Relaxed structures: Fm-3m TiN(100) on Pbam Ti9Se2(010)

5 cells of TiN(100) on 2 of Ti9Se2(010), with [031] along [100]; the film is strained by +3.7% and +1.6% in the plane and −0.8% along its normal. The learned potential PET-MAD placed the film on the substrate, for up to three pairs of terminations. DFT then relaxed up to 6 Å on each side of the interface, with the rest of the substrate held and the rest of the film rigid, and the same atoms of each slab alone.

The interface (30 N, 8 Se and 66 Ti atoms), relaxed in r2SCAN+rVV10:
104
Lattice="0 6.7962 0 -6.9377 0 0 0 0 40.32" pbc="T T F"
Se -5.207 6.756 7.032
Se -1.738 6.756 7.032
Ti -3.474 1.939 7.227
Ti -0.005 1.939 7.227
Ti -5.203 4.101 7.91
Ti -1.734 4.101 7.91
Ti -3.469 6.102 8.844
Ti 0 6.102 8.844
Ti -5.203 1.541 9.254
Ti -1.734 1.541 9.254
Ti -6.936 3.45 9.914
Ti -3.467 3.45 9.914
Ti -5.204 5.303 10.881
Ti -1.735 5.303 10.881
Ti -3.469 0.72 11.249
Ti 0 0.72 11.249
Ti -5.203 2.741 12.147
Ti -1.734 2.741 12.147
Se -5.203 0.122 13.029
Se -1.734 0.122 13.029
Ti -3.469 4.892 13.221
Ti 0 4.892 13.221
Ti -3.469 1.494 14.473
Ti 0 1.494 14.473
Se -5.203 3.52 14.665
Se -1.734 3.52 14.665
Ti -5.203 6.139 15.547
Ti -1.734 6.139 15.547
Ti -3.462 4.123 16.45
Ti -0.004 4.153 16.455
Ti -1.72 1.882 16.744
Ti -5.212 1.807 16.839
Ti -3.407 0.194 17.972
Ti -0.124 0.15 18.018
Ti -5.172 5.128 18.238
Ti -1.812 5.017 18.343
Ti -6.896 2.746 18.763
Ti -3.4 2.691 18.805
Ti -5.482 1.015 20.252
Se -1.649 3.358 20.448
Se -5.069 3.656 20.362
Ti -1.451 0.776 20.746
Ti -0.01 5.294 20.736
Ti -3.847 5.944 20.81
N -1.382 0.755 22.792
N -5.522 2.026 22.812
N -6.921 4.825 22.792
N -4.09 6.078 22.834
Ti -6.172 0.064 22.895
Ti -3.493 1.419 22.933
Ti -0.699 2.771 22.912
N -2.814 3.409 22.984
Ti -4.826 4.023 22.957
Ti -2.047 5.432 22.957
N -6.227 0.014 24.949
Ti -1.377 0.718 24.903
N -3.456 1.365 24.943
N -0.677 2.74 24.938
Ti -6.93 4.785 24.924
Ti -4.133 6.124 24.918
Ti -5.547 2.04 24.96
Ti -2.763 3.408 25.004
N -4.844 4.092 24.97
N -2.062 5.467 24.958
Ti -6.232 0.008 27.035
N -1.374 0.697 27.042
Ti -3.468 1.369 27.033
Ti -0.671 2.733 27.035
Ti -4.858 4.1 27.039
N -6.929 4.772 27.048
Ti -2.058 5.457 27.035
N -4.151 6.132 27.049
N -5.538 2.054 27.056
N -2.764 3.41 27.074
N -6.23 0.014 29.122
Ti -1.377 0.694 29.147
N -3.455 1.373 29.122
Ti -5.54 2.053 29.147
N -0.68 2.732 29.122
Ti -2.765 3.412 29.147
N -4.843 4.092 29.122
Ti -6.927 4.771 29.147
N -2.067 5.451 29.122
Ti -4.152 6.131 29.147
Ti -6.231 0.012 31.212
N -1.374 0.692 31.232
Ti -3.456 1.371 31.212
N -5.537 2.052 31.232
Ti -0.681 2.73 31.212
N -2.762 3.411 31.232
Ti -4.844 4.09 31.212
N -6.924 4.77 31.232
Ti -2.069 5.449 31.212
N -4.149 6.129 31.232
Ti -1.373 0.691 33.188
Ti -5.536 2.05 33.188
Ti -2.761 3.41 33.188
Ti -6.923 4.769 33.188
Ti -4.148 6.128 33.188
N -6.228 0.014 33.345
N -3.453 1.373 33.345
N -0.678 2.732 33.345
N -4.841 4.092 33.345
N -2.066 5.451 33.345

The strained slab of Fm-3m TiN(100) alone (30 N and 30 Ti atoms), relaxed in r2SCAN+rVV10:
60
Lattice="0 6.7962 0 -6.9377 0 0 0 0 24" pbc="T T F"
N -1.39 0.662 6.739
N -5.552 2.021 6.74
N -2.777 3.38 6.74
N -0.002 4.739 6.74
N -4.165 6.099 6.739
Ti -3.471 1.34 6.89
Ti -0.697 2.699 6.89
Ti -4.859 4.059 6.89
Ti -2.083 5.418 6.89
Ti -6.246 6.777 6.89
N -3.471 1.341 8.848
N -0.696 2.7 8.848
N -4.858 4.059 8.848
N -2.083 5.418 8.848
N -6.246 6.778 8.848
Ti -1.39 0.661 8.884
Ti -5.553 2.021 8.885
Ti -2.777 3.381 8.884
Ti -0.001 4.739 8.884
Ti -4.165 6.099 8.884
Ti -3.471 1.341 10.94
Ti -0.695 2.7 10.94
Ti -4.858 4.06 10.94
Ti -2.083 5.419 10.94
Ti -6.246 6.778 10.94
N -1.389 0.662 10.977
N -5.552 2.021 10.977
N -2.777 3.38 10.977
N -0.002 4.739 10.977
N -4.165 6.099 10.977
N -3.469 1.342 13.035
N -0.694 2.701 13.035
N -4.856 4.06 13.035
N -2.081 5.419 13.035
N -6.244 6.779 13.035
Ti -1.391 0.662 13.059
Ti -5.553 2.021 13.059
Ti -2.778 3.381 13.059
Ti -0.003 4.74 13.059
Ti -4.166 6.099 13.059
N -1.388 0.661 15.145
Ti -3.47 1.339 15.125
N -5.55 2.02 15.145
Ti -0.695 2.699 15.125
N -2.775 3.379 15.145
Ti -4.857 4.058 15.125
N 0 4.738 15.145
Ti -2.082 5.417 15.125
N -4.163 6.098 15.145
Ti -6.245 6.776 15.125
Ti -1.387 0.659 17.101
Ti -5.549 2.019 17.101
Ti -2.774 3.378 17.101
Ti -6.937 4.737 17.101
Ti -4.162 6.096 17.101
N -3.467 1.341 17.258
N -0.692 2.701 17.258
N -4.854 4.06 17.258
N -2.079 5.419 17.258
N -6.242 6.778 17.258
